Relaxed point defects in CdIn2SnAs4 (I-42m)

Each is one defect in a periodic cell, named by the atoms that it adds and removes. Nearby atoms may have rearranged, and its site needn't be the most stable one. Unless it was free, the lattice is the bulk crystal's, which may come from another functional.

One As vacancy (As23Cd6In12Sn6, charge -3), relaxed in r2SCAN+rVV10:
47
Lattice="3.0503 -9.151 -6.0296 3.0503 9.151 -6.0296 9.151 -3.0503 6.0296" pbc="T T T"
Cd 6.087 -0.068 -11.985
In 6.106 -2.885 -9.04
In 6.424 2.554 -8.966
As 10.549 -1.361 -7.762
As 7.638 -4.506 -7.578
As 4.774 4.415 -7.567
As 4.679 -1.399 -7.399
Cd 8.975 2.542 -6.37
Sn 6.141 -6.026 -6.059
Cd 9.186 -2.905 -6.087
Sn 12.125 -0.065 -6.1
Sn 6.335 0.415 -6.149
Cd 3.089 -3.045 -6.041
Cd 3.086 3.077 -6.003
Sn 6.054 6.081 -5.946
As 7.684 4.398 -4.699
As 7.61 -7.587 -4.569
As 10.695 -4.518 -4.564
As 7.534 -1.48 -4.57
As 13.679 -1.492 -4.564
As 4.548 -4.657 -4.497
As 4.534 1.471 -4.478
As 10.656 1.474 -4.546
As 4.726 7.802 -4.364
In 9.141 -6.048 -3.07
In 6.07 3.055 -3.051
In 9.064 6.02 -3.08
In 6.115 -3.088 -3.049
In 12.27 -3.069 -2.986
In 9.141 -0.089 -3.029
In 3.018 -0.013 -2.957
In 12.249 2.898 -2.987
In 5.851 -8.397 -2.669
As 10.634 -7.612 -1.51
As 7.569 -4.651 -1.454
As 4.54 -1.604 -1.489
As 10.681 -1.562 -1.466
As 7.634 1.521 -1.515
As 1.511 1.551 -1.452
As 10.683 4.526 -1.527
Sn 9.131 -3.104 0.001
Cd 6.079 -0.033 -0.021
Sn 9.136 3.055 -0.003
As 10.647 -4.61 1.534
As 7.631 -1.565 1.514
As 10.682 1.594 1.523
In 9.151 0.014 3.031

One As vacancy (As23Cd6In12Sn6, charge -1), loosely relaxed in r2SCAN+rVV10:
47
Lattice="3.0503 -9.151 -6.0296 3.0503 9.151 -6.0296 9.151 -3.0503 6.0296" pbc="T T T"
In 6.047 -2.974 -9.03
As 7.632 -4.515 -7.569
As 10.505 -1.295 -7.64
As 4.788 4.34 -7.626
As 4.725 -1.372 -7.423
Sn 6.138 -6.028 -6.079
Cd 3.106 -2.979 -6.069
Sn 6.39 0.36 -6.093
Sn 6.054 6.044 -6.061
Cd 9.171 -2.954 -6.047
Cd 3.107 3.048 -6.011
As 7.605 -7.608 -4.604
As 4.563 -4.618 -4.554
As 10.696 -4.552 -4.562
As 7.545 -1.526 -4.552
As 13.701 -1.513 -4.504
As 4.533 1.433 -4.503
As 10.683 1.39 -4.483
As 7.531 4.554 -4.5
As 4.595 7.607 -4.536
In 5.731 -8.717 -3.072
In 9.154 -6.112 -3.087
In 6.056 -3.055 -3.053
In 3.499 -6.537 -3.032
In 12.242 -3.1 -2.969
In 9.094 -0.141 -2.985
In 2.993 0 -2.969
In 12.267 2.901 -2.992
In 5.993 2.983 -3
In 9.037 6.15 -3.002
As 10.647 4.528 -1.572
As 10.681 -7.597 -1.52
As 7.621 -4.593 -1.544
As 4.526 -1.576 -1.497
As 7.632 1.519 -1.52
As 1.501 1.554 -1.458
As 10.671 -1.584 -1.448
Sn 9.156 -9.163 -0.052
Sn 9.132 -3.099 0.029
Cd 6.102 -0.04 -0.03
Sn 9.139 3.047 -0.018
Cd 12.136 6.053 0.013
Cd 6.269 -5.975 0.221
As 10.645 -4.618 1.531
As 7.616 -1.559 1.517
As 10.674 1.554 1.48
In 9.161 0.004 3.006

One As vacancy (As23Cd6In12Sn6, charge -2, atomic moments summing to 0.5 μB), loosely relaxed in r2SCAN+rVV10:
47
Lattice="3.0503 -9.151 -6.0296 3.0503 9.151 -6.0296 9.151 -3.0503 6.0296" pbc="T T T"
Cd 6.102 -0.068 -11.984
In 6.093 -2.912 -9.035
In 6.445 2.716 -8.973
As 10.579 -1.379 -7.698
As 7.638 -4.508 -7.575
As 4.731 4.441 -7.566
As 4.69 -1.394 -7.406
Cd 8.943 2.591 -6.368
Sn 6.15 -6.037 -6.069
Cd 3.082 -3.024 -6.06
Cd 9.17 -2.927 -6.062
Sn 12.189 -0.061 -6.075
Sn 6.316 0.378 -6.087
Cd 3.072 3.061 -5.999
Sn 6.064 6.09 -5.969
As 7.645 4.413 -4.684
As 7.636 -7.588 -4.591
As 10.703 -4.522 -4.562
As 7.542 -1.492 -4.551
As 10.638 1.446 -4.582
As 4.58 -4.617 -4.534
As 13.727 -1.505 -4.496
As 4.513 1.47 -4.467
As 4.717 7.753 -4.375
In 9.149 -6.051 -3.07
In 9.072 6.03 -3.084
In 6.114 -3.077 -3.033
In 12.256 -3.076 -2.968
In 9.134 -0.091 -3.021
In 3.001 -0.009 -2.953
In 12.214 2.921 -3.028
In 6.05 3.044 -3.041
In 5.899 -8.494 -2.754
As 10.651 -7.612 -1.518
As 7.565 -4.66 -1.466
As 4.536 -1.59 -1.495
As 10.662 -1.574 -1.462
As 7.634 1.526 -1.524
As 10.677 4.536 -1.525
As 1.505 1.552 -1.448
Sn 9.117 -3.114 0.009
Cd 6.097 -0.04 -0.033
Sn 9.133 3.052 -0.008
As 10.646 -4.61 1.527
As 7.63 -1.564 1.512
As 10.678 1.59 1.512
In 9.159 0.011 3.022

One As vacancy (As23Cd6In12Sn6, charge -4, atomic moments summing to 0.5 μB), relaxed in r2SCAN+rVV10:
47
Lattice="3.0503 -9.151 -6.0296 3.0503 9.151 -6.0296 9.151 -3.0503 6.0296" pbc="T T T"
Cd 6.082 -0.044 -11.951
In 6.089 -2.899 -9.034
In 6.476 2.623 -8.743
In 8.834 0.6 -8.63
As 10.615 -1.403 -7.73
As 7.625 -4.528 -7.571
As 4.717 4.509 -7.606
As 4.651 -1.417 -7.406
Cd 8.852 2.593 -6.433
Sn 6.409 0.387 -6.26
Cd 9.188 -2.923 -6.087
Sn 12.157 -0.09 -6.058
Sn 6.132 -6.045 -6.029
Cd 3.09 -3.061 -6.025
Cd 3.121 3.096 -6.025
Sn 6.025 6.103 -5.963
As 7.67 4.424 -4.703
As 10.697 -4.536 -4.557
As 7.535 -1.496 -4.577
As 10.608 1.513 -4.621
As 7.57 -7.625 -4.516
As 4.541 -4.668 -4.474
As 13.77 -1.431 -4.475
As 4.58 1.45 -4.544
As 4.713 7.797 -4.344
In 9.134 -6.075 -3.062
In 9.147 -0.071 -3.069
In 6.061 3.053 -3.075
In 9.077 6.019 -3.078
In 6.135 -3.103 -3.048
In 12.293 -3.057 -3.013
In 3.05 -0.003 -2.993
In 12.181 2.935 -3.023
As 10.639 -7.629 -1.501
As 4.555 -1.601 -1.5
As 10.7 -1.533 -1.499
As 1.525 1.533 -1.459
As 7.63 1.521 -1.529
As 10.677 4.552 -1.5
As 7.579 -4.664 -1.442
Sn 9.152 -3.085 -0.035
Cd 6.063 -0.012 -0.007
Sn 9.132 3.047 -0.009
As 10.64 -4.594 1.52
As 7.641 -1.568 1.494
As 10.681 1.577 1.515
In 9.154 0.001 3.032

One Cd vacancy (As24Cd5In12Sn6, charge -2), relaxed in r2SCAN+rVV10:
47
Lattice="3.0503 -9.151 -6.0296 3.0503 9.151 -6.0296 9.151 -3.0503 6.0296" pbc="T T T"
In 6.017 2.961 -9.152
In 6.174 -2.982 -9.141
In 9.062 -0.092 -9.137
As 7.592 -4.581 -7.559
As 4.592 -1.519 -7.567
As 10.69 -1.496 -7.568
As 7.588 1.49 -7.571
As 4.622 4.572 -7.562
Sn 6.048 -6.129 -6.088
Cd 9.173 -3.063 -6.057
Cd 9.13 3.021 -6.052
Sn 6.073 -0.001 -6.03
Sn 12.221 -0.023 -5.993
Cd 3.053 3.078 -6.036
Sn 6.088 6.111 -5.988
As 13.858 -1.685 -4.797
As 4.43 7.742 -4.787
As 7.572 -7.604 -4.535
As 4.583 -4.605 -4.537
As 10.707 -4.597 -4.531
As 7.614 -1.517 -4.544
As 4.56 1.503 -4.499
As 10.706 1.543 -4.502
As 7.654 4.591 -4.502
In 12.287 -2.986 -3.107
In 9.149 -6.111 -3.033
In 6.086 -3.052 -3.019
In 9.153 0.009 -3.015
In 6.109 3.052 -3.013
In 2.957 0.058 -2.924
In 12.142 3.131 -2.897
In 9.252 6.027 -2.903
As 10.652 -7.651 -1.514
As 7.642 -4.563 -1.506
As 4.553 -1.539 -1.504
As 10.691 -1.547 -1.529
As 7.649 1.541 -1.479
As 1.364 1.379 -1.277
As 10.852 4.732 -1.223
Cd 12.197 -6.1 -0.014
Sn 9.169 -3.05 0.007
Cd 6.09 -0.007 0.025
Sn 9.208 3.077 -0.013
As 10.661 -4.574 1.522
As 7.65 -1.549 1.523
As 10.653 1.521 1.536
In 9.213 -0.074 3.099

One Sn vacancy (As24Cd6In12Sn5, charge -4), loosely relaxed in r2SCAN+rVV10:
47
Lattice="3.0503 -9.151 -6.0296 3.0503 9.151 -6.0296 9.151 -3.0503 6.0296" pbc="T T T"
Cd 6.091 -0.006 -11.989
In 5.977 -2.943 -8.897
In 9.05 0.137 -8.926
In 6.26 2.978 -8.932
As 7.634 -4.569 -7.539
As 10.663 -1.502 -7.522
As 4.602 4.558 -7.517
As 4.873 -1.236 -7.254
As 7.336 1.243 -7.302
Cd 3.175 -2.923 -6.169
Cd 9.016 2.921 -6.18
Sn 6.096 -6.063 -6.032
Sn 12.209 -0.014 -6.003
Cd 9.048 -2.953 -5.876
Cd 3.163 2.943 -5.872
As 7.371 -1.268 -4.776
As 4.839 1.247 -4.785
As 7.591 4.551 -4.55
As 7.601 -7.633 -4.543
As 4.575 -4.56 -4.525
As 10.727 -4.564 -4.525
As 13.713 -1.493 -4.452
As 10.652 1.5 -4.539
As 4.603 7.601 -4.468
In 6.248 -2.967 -3.145
In 9.081 -0.181 -3.128
In 3.143 0.145 -3.136
In 5.927 2.962 -3.139
In 9.149 -6.09 -3.035
In 12.217 3.013 -3.022
In 9.102 6.089 -3.019
In 12.316 -3.175 -2.861
As 4.551 -1.554 -1.584
As 7.645 1.536 -1.605
As 10.675 -7.616 -1.483
As 7.604 -4.58 -1.499
As 10.688 -1.532 -1.491
As 1.535 1.52 -1.495
As 10.664 4.558 -1.503
Cd 6.093 0.004 -0.089
Sn 9.166 -3.07 -0.011
Sn 3.053 -3.02 -0.005
Sn 9.118 3.016 -0.025
As 10.686 -4.568 1.503
As 7.623 -1.542 1.488
As 10.687 1.561 1.504
In 9.155 0.011 3.015

One Sn vacancy (As24Cd6In12Sn5, charge -3, atomic moments summing to 0.6 μB), loosely relaxed in r2SCAN+rVV10:
47
Lattice="3.0503 -9.151 -6.0296 3.0503 9.151 -6.0296 9.151 -3.0503 6.0296" pbc="T T T"
Cd 6.106 0.003 -11.991
In 5.976 -2.938 -8.91
In 9.044 0.146 -8.927
In 6.264 2.968 -8.93
As 7.616 -4.576 -7.55
As 10.669 -1.486 -7.531
As 4.611 4.553 -7.519
As 4.859 -1.244 -7.259
As 7.336 1.236 -7.284
Cd 3.165 -2.93 -6.176
Cd 9.023 2.932 -6.206
Sn 6.094 -6.068 -6.029
Cd 9.065 -2.96 -5.955
Sn 12.217 -0.014 -6.002
Sn 6.09 6.122 -6.016
Cd 3.147 2.949 -5.936
As 4.852 1.242 -4.754
As 7.379 -1.27 -4.732
As 10.662 1.518 -4.552
As 7.605 4.548 -4.555
As 7.595 -7.633 -4.54
As 4.563 -4.567 -4.531
As 10.71 -4.555 -4.527
As 13.721 -1.493 -4.453
As 4.6 7.607 -4.461
In 6.19 -2.968 -3.124
In 9.091 -0.111 -3.112
In 3.139 0.108 -3.121
In 5.98 2.969 -3.119
In 9.147 -6.097 -3.042
In 12.214 3.02 -3.021
In 9.106 6.081 -3.018
In 12.319 -3.175 -2.882
As 4.541 -1.558 -1.552
As 7.643 1.537 -1.563
As 10.673 -7.618 -1.486
As 7.608 -4.57 -1.519
As 10.679 -1.549 -1.502
As 1.545 1.522 -1.506
As 10.675 4.567 -1.496
Cd 6.085 -0.005 -0.063
Sn 9.155 -3.073 -0.007
Sn 9.136 3.029 -0.021
As 10.686 -4.577 1.498
As 7.62 -1.548 1.494
As 10.694 1.544 1.51
In 9.149 0.003 3.015

One In vacancy (As24Cd6In11Sn6, charge -3), loosely relaxed in r2SCAN+rVV10:
47
Lattice="3.0503 -9.151 -6.0296 3.0503 9.151 -6.0296 9.151 -3.0503 6.0296" pbc="T T T"
In 6.103 -3.016 -9.048
In 9.097 0.091 -8.949
As 4.851 4.438 -7.856
As 7.304 1.65 -7.826
As 7.611 -4.599 -7.538
As 4.56 -1.558 -7.469
As 10.71 -1.485 -7.529
Cd 8.999 2.909 -6.214
Cd 3.198 3.162 -6.215
Sn 6.182 0.032 -6.108
Sn 5.977 6.06 -6.121
Cd 9.161 -3.045 -6.039
Sn 6.04 -6.013 -5.941
Cd 3.172 -3.195 -5.863
Sn 12.282 -0.078 -5.923
Cd 15.131 -2.897 -5.836
As 4.582 1.502 -4.587
As 10.66 1.543 -4.595
As 7.593 4.585 -4.613
As 7.615 -7.605 -4.53
As 10.724 -4.574 -4.503
As 7.579 -1.539 -4.522
As 4.606 7.648 -4.529
As 4.395 -4.898 -4.238
As 13.91 -1.203 -4.19
In 5.977 -3.126 -3.101
In 12.331 -2.997 -3.06
In 6.092 3.048 -3.058
In 9.156 -6.101 -2.986
In 3.043 0.016 -3.017
In 9.181 -0.019 -3.05
In 9.117 6.075 -3.037
In 12.225 2.983 -2.941
As 10.681 -7.638 -1.457
As 7.598 -4.555 -1.511
As 10.695 -1.553 -1.514
As 4.552 -1.548 -1.502
As 7.652 1.538 -1.524
As 10.691 4.616 -1.46
As 1.54 1.531 -1.447
Sn 9.163 -3.069 -0.01
Cd 6.095 -0.002 -0.005
Sn 9.164 3.059 0.003
As 10.659 -4.591 1.504
As 7.656 -1.543 1.505
As 10.714 1.511 1.454
In 9.181 0.005 3.042

One interstitial As atom (As25Cd6In12Sn6, charge +1), relaxed in r2SCAN+rVV10:
49
Lattice="3.0503 -9.151 -6.0296 3.0503 9.151 -6.0296 9.151 -3.0503 6.0296" pbc="T T T"
In 6.224 -3.06 -8.978
In 8.999 0.006 -8.882
As 4.667 -1.534 -7.512
As 10.723 -1.443 -7.544
As 4.503 4.544 -7.502
As 7.683 -4.601 -7.43
As 7.532 1.567 -7.419
Cd 3.104 -9.092 -5.988
Cd 9.241 -3.012 -6.033
Sn 6.01 5.993 -5.962
Sn 5.96 -5.893 -5.949
Sn 6.078 0.006 -5.948
Cd 3.071 2.997 -5.949
As 10.785 -4.571 -4.572
As 10.722 1.546 -4.554
As 4.455 -4.408 -4.475
As 7.658 -1.516 -4.527
As 13.752 -1.475 -4.527
As 7.598 4.547 -4.456
As 4.598 7.627 -4.503
As 4.594 1.483 -4.416
As 7.214 -7.354 -4.28
In 9.254 -6.152 -3.13
In 9.334 -0.114 -3.083
In 3.041 -6.058 -2.982
In 6.182 -3.055 -3.004
In 12.32 -3.092 -3.031
In 2.954 -0.008 -3.033
In 6.128 2.96 -2.866
As 7.691 -4.63 -1.568
As 4.355 -1.74 -1.614
As 10.772 4.756 -1.608
As 10.696 -7.647 -1.537
As 10.803 -1.591 -1.513
As 8.008 1.559 -1.5
As 1.621 1.574 -1.406
Cd 12.14 -6.02 -0.064
Sn 9.214 -3.101 -0.144
Sn 9.203 -9.112 0.003
Cd 6.113 -6.05 0.008
Cd 4.958 0.084 -0.007
Sn 9.408 3.207 -0.01
As 7.319 0.698 0.692
As 10.62 -4.552 1.462
As 7.929 -1.543 1.492
As 10.8 1.593 1.531
In 6.079 -2.927 2.917
In 9.162 -6.083 3.025
In 9.341 0.061 3.095

One interstitial As atom (As25Cd6In12Sn6, charge -1), loosely relaxed in r2SCAN+rVV10:
49
Lattice="3.0503 -9.151 -6.0296 3.0503 9.151 -6.0296 9.151 -3.0503 6.0296" pbc="T T T"
In 6.083 3.004 -9.059
In 9.075 0.009 -9.014
In 6.381 -3.251 -8.802
As 4.706 -1.544 -7.553
As 10.717 -1.423 -7.56
As 4.592 4.662 -7.639
As 7.549 1.512 -7.471
As 7.863 -4.677 -7.202
Sn 6.084 -6.151 -5.989
Cd 8.946 -2.527 -6.025
Cd 9.102 3.066 -6.015
Sn 6.047 6.131 -6.031
Sn 5.959 0.076 -5.938
Cd 15.051 -3.21 -5.847
As 10.314 -4.273 -4.67
As 4.541 -4.613 -4.557
As 10.652 1.491 -4.564
As 4.397 1.616 -4.563
As 7.565 -7.649 -4.484
As 13.607 -1.512 -4.484
As 7.537 4.597 -4.542
As 7.414 -1.352 -4.366
As 4.533 7.531 -4.438
As 12.619 -6.362 -3.909
In 9.191 -6.081 -3.131
In 12.201 -3.283 -3.12
In 6.07 -3.16 -2.975
In 3.032 -0.028 -2.995
In 9.2 -0.003 -2.975
In 6.006 3.04 -3.043
As 10.795 -7.638 -1.709
As 10.668 -1.672 -1.596
As 7.578 1.527 -1.587
As 10.583 4.604 -1.596
As 7.655 -4.639 -1.496
As 4.571 -1.57 -1.499
As 1.54 1.267 -1.245
Cd 12.132 0.037 -0.319
Sn 8.77 3.342 -0.178
Cd 12.209 -6.077 -0.088
Sn 9.232 -9.045 -0.05
Sn 9.117 -3.047 -0.018
Cd 6.064 0.054 -0.016
As 10.653 -4.568 1.453
As 7.638 -1.495 1.459
As 11.221 0.993 1.899
In 9.084 -6.066 2.938
In 6.05 -2.996 2.936
In 9.312 -0.306 3.118

One interstitial As atom (As25Cd6In12Sn6, charge -3), loosely relaxed in r2SCAN+rVV10:
49
Lattice="3.0503 -9.151 -6.0296 3.0503 9.151 -6.0296 9.151 -3.0503 6.0296" pbc="T T T"
In 6.068 -2.946 -9.122
In 6.075 2.956 -9.041
As 4.615 4.684 -7.663
As 10.706 -1.509 -7.557
As 7.607 -4.506 -7.485
As 4.564 -1.475 -7.514
As 7.562 1.431 -7.496
Sn 6.086 -6.096 -6.065
Cd 9.252 -3.095 -6.057
Sn 12.197 -0.015 -6.007
Cd 9.098 2.997 -6.002
Sn 6.024 -0.044 -5.887
As 4.324 1.602 -4.713
As 7.632 -7.611 -4.582
As 7.634 -1.642 -4.594
As 4.539 -4.648 -4.527
As 10.692 -4.55 -4.501
As 13.653 -1.589 -4.502
As 10.625 1.425 -4.5
As 7.465 4.492 -4.541
As 4.678 7.649 -4.538
As 2.404 3.77 -3.805
In 9.152 -6.075 -3.051
In 2.945 0.053 -3.058
In 9.055 5.985 -3.058
In 6.14 -9.106 -3.013
In 6.081 -3.094 -3.045
In 8.884 0.014 -2.978
In 5.839 2.96 -3.039
In 12.057 -3.022 -2.908
As 4.527 -1.516 -1.608
As 10.642 -7.653 -1.524
As 7.581 -4.614 -1.494
As 10.518 -1.49 -1.518
As 7.621 1.766 -1.54
As 10.605 4.55 -1.539
As 1.438 1.495 -1.437
Cd 11.956 0.358 -0.317
Cd 6.117 0.08 -0.214
Cd 12.211 -6.117 -0.034
Sn 3.075 -3.027 -0.03
Sn 9.058 -3.034 -0.004
Cd 12.174 6.026 -0.009
As 9.356 1.127 0.416
Sn 9.989 3.552 0.878
As 10.614 -4.566 1.422
As 7.436 -1.609 1.449
In 9.064 -6.044 2.939
In 9.05 -0.041 2.915

One interstitial As atom (As25Cd6In12Sn6, charge +2, atomic moments summing to 0.6 μB), relaxed in r2SCAN+rVV10:
49
Lattice="3.0503 -9.151 -6.0296 3.0503 9.151 -6.0296 9.151 -3.0503 6.0296" pbc="T T T"
In 6.197 -3.033 -8.992
In 9.039 -0.005 -8.927
As 7.672 -4.566 -7.453
As 4.66 -1.516 -7.508
As 10.701 -1.447 -7.519
As 7.569 1.572 -7.471
As 4.5 4.533 -7.517
Cd 3.088 -9.092 -6.001
Sn 5.999 -5.939 -6.01
Cd 9.219 -3.012 -6.009
Sn 6.113 0.016 -5.982
Sn 6.001 5.974 -5.973
Cd 3.076 3.002 -5.938
As 10.787 -4.546 -4.558
As 4.502 -4.476 -4.498
As 7.662 -1.494 -4.524
As 13.748 -1.478 -4.535
As 10.698 1.543 -4.528
As 7.604 4.543 -4.47
As 4.601 7.628 -4.53
As 4.626 1.486 -4.443
As 7.348 -7.36 -4.308
In 6.209 -3.085 -3.053
In 2.995 -0.03 -3.075
In 3.035 -6.066 -2.996
In 9.302 -6.07 -3.026
In 12.321 -3.068 -3.018
In 9.302 -0.104 -3.041
In 6.099 3.004 -2.887
As 4.371 -1.79 -1.652
As 10.768 4.737 -1.618
As 10.699 -7.654 -1.493
As 7.672 -4.611 -1.53
As 10.797 -1.571 -1.5
As 7.92 1.561 -1.46
As 1.633 1.528 -1.45
Sn 9.207 -3.068 -0.132
Sn 9.175 -9.117 0.027
Cd 6.11 -6.076 0.014
Cd 12.176 -6.027 -0.043
Cd 4.955 -0.012 -0.014
Sn 9.391 3.226 -0.006
As 7.32 0.8 0.807
As 10.61 -4.551 1.453
As 7.837 -1.519 1.492
As 10.775 1.594 1.523
In 9.166 -6.093 3.015
In 6.035 -2.949 2.967
In 9.329 0.052 3.111

One interstitial As atom (As25Cd6In12Sn6, charge -2, atomic moments summing to 0.5 μB), loosely relaxed in r2SCAN+rVV10:
49
Lattice="3.0503 -9.151 -6.0296 3.0503 9.151 -6.0296 9.151 -3.0503 6.0296" pbc="T T T"
In 6.017 -2.963 -9.137
In 6.056 3.007 -9.055
As 4.517 -1.453 -7.563
As 10.681 -1.494 -7.551
As 4.586 4.681 -7.628
As 7.576 -4.476 -7.502
As 7.563 1.481 -7.527
Sn 6.108 -6.054 -6.034
Cd 9.179 -3.031 -6.04
Sn 6.039 -0.041 -5.996
Sn 12.179 0.003 -6.019
Cd 9.104 3.029 -6.016
As 7.622 -7.611 -4.576
As 10.658 -4.613 -4.609
As 7.593 -1.561 -4.571
As 4.432 1.528 -4.649
As 7.468 4.512 -4.551
As 4.538 -4.608 -4.528
As 13.641 -1.554 -4.515
As 10.625 1.461 -4.518
As 4.649 7.64 -4.524
As 2.346 3.722 -3.857
In 9.144 -6.068 -3.058
In 9.029 6.006 -3.051
In 6.12 -9.102 -3.021
In 6.065 -3.06 -3.031
In 12.007 -3.049 -3.025
In 2.953 0.026 -3.046
In 8.853 0.131 -2.984
In 5.9 2.991 -2.999
As 4.536 -1.497 -1.563
As 10.458 -1.521 -1.62
As 10.642 -7.626 -1.51
As 7.584 -4.589 -1.508
As 7.667 1.87 -1.47
As 10.606 4.57 -1.548
As 1.497 1.477 -1.381
Cd 12.183 -0.036 -0.361
Cd 6.15 0.141 -0.221
Cd 12.212 -6.081 -0.027
Sn 3.06 -3.017 -0.016
Sn 9.06 -3.024 -0.003
Cd 12.148 6.03 0.016
As 9.564 0.938 0.55
Sn 9.962 3.485 0.811
As 10.608 -4.557 1.436
As 7.435 -1.583 1.455
In 9.059 -6.047 2.955
In 9.007 -0.172 3.078

One interstitial Sn atom (As24Cd6In12Sn7, charge +4), loosely relaxed in r2SCAN+rVV10:
49
Lattice="3.0503 -9.151 -6.0296 3.0503 9.151 -6.0296 9.151 -3.0503 6.0296" pbc="T T T"
In 6.101 -3.048 -9.072
In 8.865 0.027 -8.995
As 7.656 -4.597 -7.635
As 4.611 -1.514 -7.574
As 10.766 -1.468 -7.569
As 4.623 4.584 -7.507
As 7.575 1.582 -7.431
Sn 6.038 -5.998 -6.202
Cd 8.992 -3.12 -5.978
Cd 15.223 -3.064 -5.98
Cd 3.127 -2.889 -5.954
Sn 6.046 0.017 -6.031
Cd 3.076 3.068 -6.028
Sn 6.133 6.074 -6.015
Sn 12.222 0.009 -5.827
As 4.582 -4.61 -4.572
As 10.759 -4.485 -4.604
As 7.612 -1.456 -4.571
As 4.587 7.57 -4.569
As 13.785 -1.514 -4.469
As 4.555 1.5 -4.537
As 10.679 1.536 -4.455
As 7.603 4.516 -4.545
As 7.478 -7.481 -4.414
Sn 9.138 -9.142 -3.214
In 9.127 -5.787 -3.056
In 6.085 -3.001 -3.099
In 3.051 -0.036 -3.072
In 3.076 -6.07 -2.975
In 12.236 -3.02 -2.991
In 9.138 -0.014 -3.011
In 6.113 2.967 -3.043
In 12.235 3.014 -2.96
In 9.181 5.8 -2.955
As 10.6 -7.667 -1.569
As 7.534 -4.495 -1.498
As 4.527 -1.575 -1.534
As 10.706 -1.484 -1.532
As 7.656 1.528 -1.487
As 1.583 1.416 -1.448
As 10.73 4.47 -1.4
Sn 9.218 -3.06 -0.16
Cd 6.001 0.047 -0.186
Cd 6.161 -6.113 0.04
Sn 9.141 3.007 0.034
As 10.57 -4.552 1.483
As 10.693 1.538 1.483
As 7.74 -1.674 1.647
In 9.404 -0.046 3.059

One interstitial Sn atom (As24Cd6In12Sn7, charge +2), relaxed in r2SCAN+rVV10:
49
Lattice="3.0503 -9.151 -6.0296 3.0503 9.151 -6.0296 9.151 -3.0503 6.0296" pbc="T T T"
Cd 6.119 0.019 -11.917
In 6.117 -3.041 -9.009
In 9.181 -0.02 -8.978
In 6.111 3.072 -9.006
As 7.638 -4.563 -7.507
As 4.632 -1.478 -7.527
As 10.705 -1.507 -7.463
As 7.65 1.543 -7.535
As 4.565 4.588 -7.518
Cd 3.09 -3.036 -6.098
Sn 6.168 -6.061 -5.995
Cd 9.168 -3.055 -5.993
Sn 6.147 0.029 -6.034
Sn 12.205 0.02 -5.978
Cd 3.063 3.045 -6.012
Sn 6.053 6.063 -5.986
Cd 9.104 3.024 -5.941
As 4.569 -4.609 -4.563
As 7.65 -7.569 -4.452
As 10.718 -4.604 -4.507
As 7.645 -1.484 -4.526
As 13.719 -1.477 -4.491
As 4.647 1.543 -4.53
As 10.71 1.55 -4.497
As 7.608 4.61 -4.484
As 4.622 7.609 -4.475
In 6.086 -3.037 -3.115
In 3.069 0.003 -3.124
In 12.229 -3.045 -2.996
In 9.19 0.004 -3.007
In 6.106 3.073 -2.965
In 8.973 -5.859 -2.767
As 4.41 -1.683 -1.643
As 10.843 4.749 -1.635
As 10.645 -7.635 -1.509
As 10.7 -1.517 -1.511
As 7.728 1.596 -1.47
As 7.463 -4.39 -1.333
As 1.714 1.39 -1.347
Cd 5.874 -0.166 -0.253
Sn 9.384 3.258 -0.127
Sn 9.18 -2.96 0.001
As 10.683 -4.541 1.406
As 7.675 -1.454 1.53
Sn 7.538 1.458 1.499
As 10.68 1.54 1.517
In 9.241 -6.076 2.972
In 6.065 -2.968 3.005
In 9.374 -0.159 3.252

One interstitial Sn atom (As24Cd6In12Sn7, charge +1, atomic moments summing to 0.6 μB), relaxed in r2SCAN+rVV10:
49
Lattice="3.0503 -9.151 -6.0296 3.0503 9.151 -6.0296 9.151 -3.0503 6.0296" pbc="T T T"
Cd 6.1 -0.007 -11.943
In 6.097 -3.102 -9.023
In 9.166 -0.024 -9.005
In 6.081 3.052 -9.004
As 4.643 -1.479 -7.565
As 7.626 -4.568 -7.476
As 10.694 -1.514 -7.474
As 7.632 1.526 -7.534
As 4.533 4.573 -7.514
Cd 3.132 -3.053 -6.135
Cd 9.17 -3.055 -5.977
Sn 6.132 0.014 -6.028
Sn 12.205 0.02 -5.994
Cd 3.03 3.023 -5.99
Sn 6.038 6.063 -6.003
Sn 6.173 -6.062 -5.939
Cd 9.079 3.004 -5.925
As 4.551 -4.604 -4.534
As 10.687 -4.636 -4.5
As 7.635 -1.493 -4.511
As 13.698 -1.503 -4.503
As 4.638 1.54 -4.518
As 10.698 1.525 -4.495
As 7.574 4.608 -4.489
As 4.591 7.577 -4.477
As 7.67 -7.571 -4.431
In 6.078 -3.041 -3.082
In 3.062 0 -3.106
In 12.186 -3.062 -3.007
In 9.163 0.008 -2.975
In 6.097 3.072 -2.942
In 8.959 -5.853 -2.749
As 10.916 4.847 -1.813
As 4.43 -1.653 -1.609
As 10.649 -7.635 -1.516
As 10.675 -1.539 -1.5
As 7.786 1.672 -1.448
As 7.44 -4.4 -1.291
As 1.747 1.374 -1.287
Cd 5.912 -0.1 -0.25
Sn 9.512 3.392 -0.163
Sn 9.17 -2.98 0.036
As 10.736 -4.564 1.376
As 7.687 -1.403 1.504
Sn 7.648 1.526 1.48
As 10.625 1.489 1.537
In 9.267 -6.086 2.92
In 6.054 -2.92 2.93
In 9.383 -0.205 3.3
